Relaxed surfaces of KAl2NO2 (Amm2)

Miller indices refer to the conventional cell with roughly a = 6.2 Å, b = 3.1 Å, c = 15.5 Å. A slab's termination, or an adsorbate's site, needn't be the most stable one. Unless it was free, the lattice is the bulk crystal's, which may come from another functional.

A (001) slab (16 Al, 8 K, 8 N and 16 O atoms), relaxed in r2SCAN+rVV10 with the first 20 atoms held:
48
Lattice="6.0861 0 0 3.043 6.0575 0 0 0 31.2409" pbc="T T F"
Al 1.522 0 12.692
Al 4.565 0 12.692
Al 1.522 3.029 12.658
Al 4.565 3.029 12.658
O 1.522 1.53 13.66
O 4.565 1.53 13.66
O 4.565 4.527 13.66
O 7.608 4.527 13.66
K 3.043 3.029 15.415
K 6.086 3.029 15.415
K 1.522 0 15.826
K 4.565 0 15.826
O 3.043 1.492 17.549
O 6.086 1.492 17.549
O 3.043 4.566 17.549
O 6.086 4.566 17.549
Al 1.522 1.516 18.526
Al 4.565 1.516 18.526
Al 4.565 4.542 18.526
Al 7.608 4.542 18.526
K 0 0 7.968
K 3.043 0 7.968
O 1.522 1.462 9.5
O 4.565 1.462 9.5
O 4.565 4.596 9.5
O 7.608 4.596 9.5
Al 3.043 1.527 10.478
Al 6.086 1.527 10.478
Al 3.043 4.531 10.478
Al 6.086 4.531 10.478
N 0 0 11.587
N 3.043 0 11.587
N 3.043 3.029 11.572
N 6.086 3.029 11.572
N 1.522 0.006 19.619
N 1.522 3.023 19.617
N 4.565 3.032 19.632
N 7.608 6.054 19.634
Al 0.023 0.011 20.721
Al 3.02 0.011 20.721
Al 3.02 3.017 20.722
Al 6.109 3.017 20.722
O 3.091 1.515 21.713
O 6.038 1.515 21.713
O 3.043 4.543 21.693
O 6.086 4.543 21.693
K 4.565 3.209 23.234
K 7.608 5.878 23.232
